Relaxed structures from a DFT study of ZrCl4 adsorbed on Ru(0001), with a full layer of H in fcc hollows

They can include metastable forms and reference structures, such as a clean host or a free molecule. Learned potentials proposed many of the starting structures, and made any amorphous part.

A slab (Cl4H16Ru64Zr), relaxed in r2SCAN+rVV10 with the first 32 atoms held:
85
Lattice="10.788 0 0 -5.394 9.3427 0 0 0 28" pbc="T T F"
Ru 0 1.557 5
Ru 2.697 1.557 5
Ru 5.394 1.557 5
Ru 8.091 1.557 5
Ru -1.349 3.893 5
Ru 1.349 3.893 5
Ru 4.045 3.893 5
Ru 6.743 3.893 5
Ru -2.697 6.229 5
Ru 0 6.229 5
Ru 2.697 6.229 5
Ru 5.394 6.229 5
Ru -4.045 8.564 5
Ru -1.349 8.564 5
Ru 1.349 8.564 5
Ru 4.045 8.564 5
Ru 1.349 0.779 7.126
Ru 4.045 0.779 7.126
Ru 6.743 0.779 7.126
Ru 9.44 0.779 7.126
Ru 0 3.114 7.126
Ru 2.697 3.114 7.126
Ru 5.394 3.114 7.126
Ru 8.091 3.114 7.126
Ru -1.349 5.45 7.126
Ru 1.349 5.45 7.126
Ru 4.045 5.45 7.126
Ru 6.743 5.45 7.126
Ru -2.697 7.786 7.126
Ru 0 7.786 7.126
Ru 2.697 7.786 7.126
Ru 5.394 7.786 7.126
Ru 0.005 1.554 9.232
Ru 2.702 1.555 9.233
Ru 5.399 1.554 9.232
Ru 8.096 1.555 9.233
Ru -1.344 3.89 9.232
Ru 1.354 3.89 9.233
Ru 4.05 3.89 9.233
Ru 6.748 3.89 9.232
Ru -2.692 6.226 9.232
Ru 0.005 6.226 9.232
Ru 2.702 6.226 9.233
Ru 5.399 6.226 9.232
Ru -4.04 8.561 9.232
Ru -1.344 8.561 9.232
Ru 1.353 8.562 9.232
Ru 4.051 8.562 9.231
Ru 1.355 0.773 11.337
Ru 4.054 0.773 11.337
Ru 6.75 0.774 11.338
Ru 9.448 0.774 11.338
Ru 0.007 3.11 11.337
Ru 2.705 3.111 11.337
Ru 5.402 3.11 11.337
Ru 8.098 3.111 11.338
Ru -1.342 5.446 11.337
Ru 1.357 5.445 11.337
Ru 4.052 5.445 11.337
Ru 6.752 5.445 11.337
Ru -2.689 7.781 11.338
Ru 0.007 7.783 11.337
Ru 2.704 7.782 11.337
Ru 5.402 7.783 11.337
H -1.338 2.33 12.374
H 1.348 2.327 12.365
H 4.066 2.327 12.365
H 6.752 2.331 12.374
H -2.687 4.667 12.376
H 0.002 4.658 12.365
H 2.708 4.666 12.378
H 5.412 4.658 12.365
H -4.038 7 12.374
H -1.336 7 12.374
H 1.361 7.012 12.365
H 4.053 7.012 12.365
H -5.383 9.336 12.376
H -2.687 9.34 12.374
H 0.01 9.336 12.376
H 2.707 9.336 12.374
Cl 2.708 2.452 15.18
Cl 0.793 5.771 15.179
Cl 4.625 5.771 15.18
Zr 2.709 4.665 15.9
Cl 2.707 4.665 18.22

A slab (Cl4H16Ru64Zr), relaxed in r2SCAN+rVV10 with the first 32 atoms held:
85
Lattice="10.788 0 0 -5.394 9.3427 0 0 0 28" pbc="T T F"
Ru 0 1.557 5
Ru 2.697 1.557 5
Ru 5.394 1.557 5
Ru 8.091 1.557 5
Ru -1.349 3.893 5
Ru 1.349 3.893 5
Ru 4.045 3.893 5
Ru 6.743 3.893 5
Ru -2.697 6.229 5
Ru 0 6.229 5
Ru 2.697 6.229 5
Ru 5.394 6.229 5
Ru -4.045 8.564 5
Ru -1.349 8.564 5
Ru 1.349 8.564 5
Ru 4.045 8.564 5
Ru 1.349 0.779 7.126
Ru 4.045 0.779 7.126
Ru 6.743 0.779 7.126
Ru 9.44 0.779 7.126
Ru 0 3.114 7.126
Ru 2.697 3.114 7.126
Ru 5.394 3.114 7.126
Ru 8.091 3.114 7.126
Ru -1.349 5.45 7.126
Ru 1.349 5.45 7.126
Ru 4.045 5.45 7.126
Ru 6.743 5.45 7.126
Ru -2.697 7.786 7.126
Ru 0 7.786 7.126
Ru 2.697 7.786 7.126
Ru 5.394 7.786 7.126
Ru 0.005 1.555 9.231
Ru 2.702 1.555 9.231
Ru 5.4 1.554 9.232
Ru 8.096 1.554 9.235
Ru -1.344 3.891 9.232
Ru 1.354 3.89 9.232
Ru 4.05 3.89 9.235
Ru 6.748 3.89 9.229
Ru -2.692 6.226 9.235
Ru 0.005 6.226 9.233
Ru 2.702 6.226 9.233
Ru 5.398 6.225 9.232
Ru -4.04 8.561 9.23
Ru -1.344 8.561 9.232
Ru 1.353 8.561 9.233
Ru 4.051 8.562 9.232
Ru 1.356 0.774 11.339
Ru 4.054 0.774 11.336
Ru 6.751 0.774 11.339
Ru 9.446 0.773 11.335
Ru 0.007 3.112 11.336
Ru 2.705 3.112 11.335
Ru 5.402 3.11 11.337
Ru 8.098 3.111 11.338
Ru -1.34 5.446 11.339
Ru 1.356 5.444 11.338
Ru 4.053 5.446 11.339
Ru 6.749 5.445 11.338
Ru -2.688 7.78 11.335
Ru 0.007 7.782 11.338
Ru 2.706 7.782 11.338
Ru 5.401 7.781 11.336
H 2.702 0.016 12.365
H -1.341 2.342 12.363
H 1.342 2.313 12.367
H 4.067 2.326 12.365
H 6.755 2.329 12.375
H -2.687 4.668 12.375
H 0.012 4.662 12.377
H 2.708 4.672 12.374
H 5.403 4.664 12.375
H -1.335 6.998 12.374
H 1.359 7.001 12.372
H 4.057 7.004 12.376
H 6.744 6.994 12.365
H -5.363 9.332 12.367
H 0.007 9.337 12.376
H 2.703 9.335 12.374
Cl 9.963 1.078 15.188
Cl 2.692 2.612 15.185
Cl -3.132 8.14 15.191
Zr 1.377 0.83 15.902
Cl 1.377 0.835 18.222

A slab (Cl4H16Ru64Zr), relaxed in r2SCAN+rVV10 with the first 32 atoms held:
85
Lattice="10.788 0 0 -5.394 9.3427 0 0 0 28" pbc="T T F"
Ru 0 1.557 5
Ru 2.697 1.557 5
Ru 5.394 1.557 5
Ru 8.091 1.557 5
Ru -1.349 3.893 5
Ru 1.349 3.893 5
Ru 4.045 3.893 5
Ru 6.743 3.893 5
Ru -2.697 6.229 5
Ru 0 6.229 5
Ru 2.697 6.229 5
Ru 5.394 6.229 5
Ru -4.045 8.564 5
Ru -1.349 8.564 5
Ru 1.349 8.564 5
Ru 4.045 8.564 5
Ru 1.349 0.779 7.126
Ru 4.045 0.779 7.126
Ru 6.743 0.779 7.126
Ru 9.44 0.779 7.126
Ru 0 3.114 7.126
Ru 2.697 3.114 7.126
Ru 5.394 3.114 7.126
Ru 8.091 3.114 7.126
Ru -1.349 5.45 7.126
Ru 1.349 5.45 7.126
Ru 4.045 5.45 7.126
Ru 6.743 5.45 7.126
Ru -2.697 7.786 7.126
Ru 0 7.786 7.126
Ru 2.697 7.786 7.126
Ru 5.394 7.786 7.126
Ru 0.005 1.555 9.233
Ru 2.703 1.554 9.23
Ru 5.399 1.554 9.233
Ru 8.096 1.554 9.23
Ru -1.343 3.89 9.233
Ru 1.353 3.89 9.233
Ru 4.051 3.89 9.233
Ru 6.747 3.89 9.232
Ru -2.692 6.226 9.233
Ru 0.005 6.226 9.23
Ru 2.701 6.226 9.232
Ru 5.399 6.226 9.233
Ru -4.04 8.562 9.232
Ru -1.344 8.561 9.233
Ru 1.354 8.562 9.233
Ru 4.051 8.561 9.233
Ru 1.358 0.776 11.336
Ru 4.052 0.775 11.338
Ru 6.751 0.775 11.338
Ru 9.446 0.776 11.337
Ru 0.008 3.11 11.339
Ru 2.704 3.108 11.337
Ru 5.401 3.109 11.338
Ru 8.099 3.108 11.336
Ru -1.34 5.446 11.337
Ru 1.354 5.447 11.335
Ru 4.056 5.446 11.337
Ru 6.749 5.448 11.336
Ru -2.688 7.781 11.338
Ru 0.008 7.78 11.338
Ru 2.704 7.782 11.338
Ru 5.401 7.779 11.337
H 0.009 0.005 12.36
H -1.339 2.33 12.375
H 1.359 2.33 12.376
H 4.056 2.332 12.376
H 6.752 2.333 12.375
H -2.678 4.662 12.362
H 0.01 4.666 12.375
H 2.702 4.659 12.358
H 5.396 4.66 12.368
H -4.028 7.002 12.371
H -1.34 7.001 12.376
H 1.361 7.002 12.375
H 4.052 7.004 12.371
H -2.689 9.335 12.375
H 0.01 9.337 12.371
H 2.708 9.335 12.376
Cl 6.896 4.707 15.196
Cl 3.162 5.556 15.207
Cl 5.764 8.36 15.215
Zr 5.275 6.202 15.935
Cl 5.276 6.185 18.255

A slab (Cl4H16Ru64Zr), relaxed in r2SCAN+rVV10 with the first 32 atoms held:
85
Lattice="10.788 0 0 -5.394 9.3427 0 0 0 28" pbc="T T F"
Ru 0 1.557 5
Ru 2.697 1.557 5
Ru 5.394 1.557 5
Ru 8.091 1.557 5
Ru -1.349 3.893 5
Ru 1.349 3.893 5
Ru 4.045 3.893 5
Ru 6.743 3.893 5
Ru -2.697 6.229 5
Ru 0 6.229 5
Ru 2.697 6.229 5
Ru 5.394 6.229 5
Ru -4.045 8.564 5
Ru -1.349 8.564 5
Ru 1.349 8.564 5
Ru 4.045 8.564 5
Ru 1.349 0.779 7.126
Ru 4.045 0.779 7.126
Ru 6.743 0.779 7.126
Ru 9.44 0.779 7.126
Ru 0 3.114 7.126
Ru 2.697 3.114 7.126
Ru 5.394 3.114 7.126
Ru 8.091 3.114 7.126
Ru -1.349 5.45 7.126
Ru 1.349 5.45 7.126
Ru 4.045 5.45 7.126
Ru 6.743 5.45 7.126
Ru -2.697 7.786 7.126
Ru 0 7.786 7.126
Ru 2.697 7.786 7.126
Ru 5.394 7.786 7.126
Ru 0.006 1.554 9.224
Ru 2.71 1.555 9.245
Ru 5.398 1.552 9.239
Ru 8.09 1.558 9.218
Ru -1.346 3.887 9.242
Ru 1.355 3.887 9.229
Ru 4.052 3.888 9.228
Ru 6.748 3.888 9.225
Ru -2.696 6.227 9.238
Ru 0.002 6.23 9.209
Ru 2.703 6.226 9.228
Ru 5.401 6.22 9.232
Ru -4.041 8.563 9.236
Ru 1.354 8.566 9.242
Ru 4.051 8.563 9.226
Ru -1.345 8.567 9.255
Ru 1.346 0.777 11.332
Ru 6.769 0.761 11.329
Ru 9.444 0.778 11.329
Ru 0.011 3.106 11.332
Ru 2.674 3.117 11.328
Ru 8.114 3.106 11.328
Ru -1.34 5.454 11.329
Ru 1.344 5.452 11.326
Ru 4.039 5.469 11.327
Ru 6.761 5.462 11.333
Ru -2.7 7.772 11.342
Ru 0.009 7.768 11.329
Ru 2.709 7.779 11.333
Ru 5.399 7.777 11.335
Ru 4.048 0.764 11.396
Ru 5.4 3.117 11.424
H -2.606 4.639 12.341
H 0.145 9.24 12.332
H -2.813 9.264 12.341
H 10.782 0.001 12.363
H -1.337 2.333 12.375
H 1.373 2.325 12.389
H 6.693 2.358 12.412
H 4.068 2.572 12.385
H 5.322 4.603 12.365
H 0.01 4.667 12.364
H 2.672 4.691 12.352
H -1.355 7.023 12.384
H 1.362 6.992 12.369
H 4.059 6.994 12.384
H -4.039 7.05 12.372
H 2.715 9.334 12.375
Cl 4.104 0.838 14.154
Zr 5.411 3.031 14.348
Cl 6.671 5.081 14.593
Cl 3.543 3.927 15.446
Cl 7.032 1.803 15.513

A slab (Cl4H16Ru64Zr), relaxed in rev-vdW-DF2 with the first 32 atoms held:
85
Lattice="10.8452 0 0 -5.4226 9.3922 0 0 0 28.1484" pbc="T T F"
Ru 0 1.565 5.027
Ru 2.711 1.565 5.027
Ru 5.423 1.565 5.027
Ru 8.134 1.565 5.027
Ru -1.356 3.914 5.027
Ru 1.356 3.914 5.027
Ru 4.066 3.914 5.027
Ru 6.779 3.914 5.027
Ru -2.711 6.262 5.027
Ru 0 6.262 5.027
Ru 2.711 6.262 5.027
Ru 5.423 6.262 5.027
Ru -4.066 8.609 5.027
Ru -1.356 8.609 5.027
Ru 1.356 8.609 5.027
Ru 4.066 8.609 5.027
Ru 1.356 0.783 7.164
Ru 4.066 0.783 7.164
Ru 6.779 0.783 7.164
Ru 9.49 0.783 7.164
Ru 0 3.131 7.164
Ru 2.711 3.131 7.164
Ru 5.423 3.131 7.164
Ru 8.134 3.131 7.164
Ru -1.356 5.479 7.164
Ru 1.356 5.479 7.164
Ru 4.066 5.479 7.164
Ru 6.779 5.479 7.164
Ru -2.711 7.827 7.164
Ru 0 7.827 7.164
Ru 2.711 7.827 7.164
Ru 5.423 7.827 7.164
Ru 0.005 1.562 9.28
Ru 2.716 1.563 9.28
Ru 5.428 1.562 9.28
Ru 8.139 1.563 9.281
Ru -1.351 3.911 9.28
Ru 1.361 3.911 9.28
Ru 4.072 3.911 9.28
Ru 6.784 3.911 9.28
Ru -2.706 6.259 9.28
Ru 0.005 6.259 9.28
Ru 2.716 6.259 9.28
Ru 5.428 6.259 9.28
Ru -4.061 8.607 9.28
Ru -1.351 8.607 9.28
Ru 1.361 8.607 9.28
Ru 4.072 8.607 9.28
Ru 1.362 0.778 11.395
Ru 4.075 0.778 11.395
Ru 6.785 0.779 11.396
Ru 9.497 0.778 11.396
Ru 0.007 3.127 11.395
Ru 2.718 3.128 11.393
Ru 5.429 3.127 11.395
Ru 8.141 3.127 11.396
Ru -1.349 5.475 11.395
Ru 1.363 5.475 11.393
Ru 4.073 5.475 11.393
Ru 6.786 5.475 11.395
Ru -2.704 7.823 11.396
Ru 0.007 7.824 11.395
Ru 2.718 7.823 11.395
Ru 5.43 7.824 11.395
H -1.345 2.344 12.441
H 1.358 2.342 12.435
H 4.082 2.341 12.437
H 6.786 2.344 12.441
H -2.702 4.692 12.442
H 0.005 4.686 12.436
H 2.721 4.691 12.443
H 5.436 4.686 12.437
H -4.061 7.037 12.441
H -1.344 7.037 12.442
H 1.367 7.046 12.436
H 4.074 7.046 12.435
H -5.412 9.386 12.442
H -2.702 9.39 12.442
H 0.009 9.386 12.442
H 2.721 9.386 12.441
Cl 2.691 2.5 15.326
Cl 0.78 5.811 15.325
Cl 4.604 5.811 15.326
Zr 2.691 4.708 16.072
Cl 2.69 4.708 18.397

A slab (Cl4H16Ru64Zr), relaxed in vdW-DF2 with the first 32 atoms held:
85
Lattice="11.1785 0 0 -5.5893 9.6809 0 0 0 29.0136" pbc="T T F"
Ru 0 1.613 5.181
Ru 2.795 1.613 5.181
Ru 5.589 1.613 5.181
Ru 8.384 1.613 5.181
Ru -1.398 4.034 5.181
Ru 1.398 4.034 5.181
Ru 4.191 4.034 5.181
Ru 6.987 4.034 5.181
Ru -2.795 6.455 5.181
Ru 0 6.455 5.181
Ru 2.795 6.455 5.181
Ru 5.589 6.455 5.181
Ru -4.191 8.874 5.181
Ru -1.398 8.874 5.181
Ru 1.398 8.874 5.181
Ru 4.191 8.874 5.181
Ru 1.398 0.807 7.384
Ru 4.191 0.807 7.384
Ru 6.987 0.807 7.384
Ru 9.782 0.807 7.384
Ru 0 3.227 7.384
Ru 2.795 3.227 7.384
Ru 5.589 3.227 7.384
Ru 8.384 3.227 7.384
Ru -1.398 5.647 7.384
Ru 1.398 5.647 7.384
Ru 4.191 5.647 7.384
Ru 6.987 5.647 7.384
Ru -2.795 8.068 7.384
Ru 0 8.068 7.384
Ru 2.795 8.068 7.384
Ru 5.589 8.068 7.384
Ru 0.005 1.61 9.566
Ru 2.8 1.61 9.566
Ru 5.595 1.61 9.566
Ru 8.389 1.611 9.567
Ru -1.392 4.031 9.565
Ru 1.403 4.031 9.566
Ru 4.198 4.031 9.566
Ru 6.992 4.031 9.566
Ru -2.789 6.451 9.566
Ru 0.005 6.451 9.565
Ru 2.8 6.451 9.566
Ru 5.595 6.451 9.566
Ru -4.186 8.871 9.565
Ru -1.392 8.871 9.566
Ru 1.402 8.872 9.565
Ru 4.198 8.872 9.566
Ru 1.403 0.802 11.747
Ru 4.199 0.803 11.748
Ru 6.992 0.803 11.748
Ru 9.788 0.803 11.748
Ru 0.005 3.224 11.746
Ru 2.801 3.224 11.744
Ru 5.595 3.224 11.748
Ru 8.39 3.224 11.748
Ru -1.392 5.643 11.746
Ru 1.405 5.643 11.744
Ru 4.198 5.643 11.744
Ru 6.994 5.644 11.748
Ru -2.789 8.064 11.748
Ru 0.006 8.065 11.746
Ru 2.8 8.065 11.746
Ru 5.596 8.065 11.746
H 2.801 -0.001 12.771
H -1.39 2.417 12.77
H 1.396 2.415 12.761
H 4.202 2.416 12.768
H 6.992 2.417 12.769
H -2.788 4.838 12.771
H 0.005 4.834 12.764
H 2.796 4.84 12.77
H 5.598 4.834 12.768
H -4.188 7.256 12.771
H -1.39 7.257 12.769
H 1.406 7.26 12.764
H 4.197 7.264 12.761
H -5.582 9.677 12.771
H 0.006 9.677 12.771
H 2.801 9.676 12.77
Cl 2.531 2.754 15.786
Cl 0.59 6.113 15.775
Cl 4.469 6.112 15.786
Zr 2.527 4.995 16.55
Cl 2.518 5 18.912
